Relaxed structures: F-43m AlP(110) on P2/c GdTaO4(001)

4 cells of AlP(110) on 3 of GdTaO4(001), with [001] along [010]; the film is strained by +0.0% and −0.2% in the plane and +0.1% along its normal. The learned potential PET-MAD placed the film on the substrate, for up to three pairs of terminations. DFT then relaxed up to 6 Å on each side of the interface, with the rest of the substrate held and the rest of the film rigid, and the same atoms of each slab alone.

The strained slab of F-43m AlP(110) alone (40 Al and 40 P atoms), relaxed in r2SCAN+rVV10:
80
Lattice="0 5.4617 0 -15.4229 0 0 0 0 32" pbc="T T F"
P -13.551 1.528 7.13
P -9.696 1.528 7.131
P -5.839 1.528 7.131
P -1.984 1.528 7.13
Al -11.623 2.634 7.741
Al -7.767 2.633 7.741
Al -3.911 2.634 7.74
Al -0.055 2.634 7.74
Al -13.547 0.313 9.157
Al -9.693 0.311 9.156
Al -5.836 0.312 9.156
Al -1.979 0.311 9.156
P -11.622 4.404 9.252
P -7.765 4.404 9.253
P -3.909 4.405 9.252
P -0.052 4.404 9.252
P -13.547 1.649 11.15
P -9.691 1.648 11.151
P -5.835 1.648 11.151
P -1.981 1.648 11.15
Al -11.618 3.026 11.191
Al -7.762 3.025 11.191
Al -3.906 3.026 11.191
Al -0.051 3.025 11.191
Al -13.546 0.308 13.1
Al -9.691 0.308 13.1
Al -5.835 0.308 13.1
Al -1.979 0.308 13.1
P -11.619 4.402 13.1
P -7.763 4.402 13.1
P -3.907 4.402 13.1
P -0.051 4.402 13.1
P -13.546 1.671 15.035
P -9.691 1.671 15.035
P -5.835 1.671 15.035
P -1.979 1.671 15.035
Al -11.619 3.039 15.035
Al -7.763 3.039 15.035
Al -3.907 3.039 15.035
Al -0.051 3.039 15.035
Al -13.546 0.308 16.969
Al -9.691 0.308 16.969
Al -5.835 0.308 16.969
Al -1.979 0.308 16.969
P -11.619 4.402 16.969
P -7.763 4.402 16.969
P -3.907 4.402 16.969
P -0.051 4.402 16.969
P -13.546 1.671 18.904
P -9.691 1.671 18.904
P -5.835 1.671 18.904
P -1.979 1.671 18.904
Al -11.619 3.039 18.904
Al -7.763 3.039 18.904
Al -3.907 3.039 18.904
Al -0.051 3.039 18.904
Al -13.545 0.293 20.812
Al -9.69 0.293 20.812
Al -5.834 0.293 20.812
Al -1.978 0.293 20.812
P -11.619 4.378 20.852
P -7.763 4.378 20.852
P -3.907 4.378 20.852
P -0.051 4.378 20.852
P -13.549 1.672 22.75
P -9.693 1.672 22.75
P -5.837 1.672 22.75
P -1.981 1.672 22.75
Al -11.62 3.042 22.846
Al -7.764 3.042 22.846
Al -3.908 3.042 22.846
Al -0.052 3.042 22.846
Al -13.551 5.363 24.261
Al -9.695 5.363 24.261
Al -5.839 5.363 24.261
Al -1.984 5.363 24.261
P -11.624 4.258 24.87
P -7.768 4.258 24.87
P -3.912 4.258 24.87
P -0.056 4.258 24.87
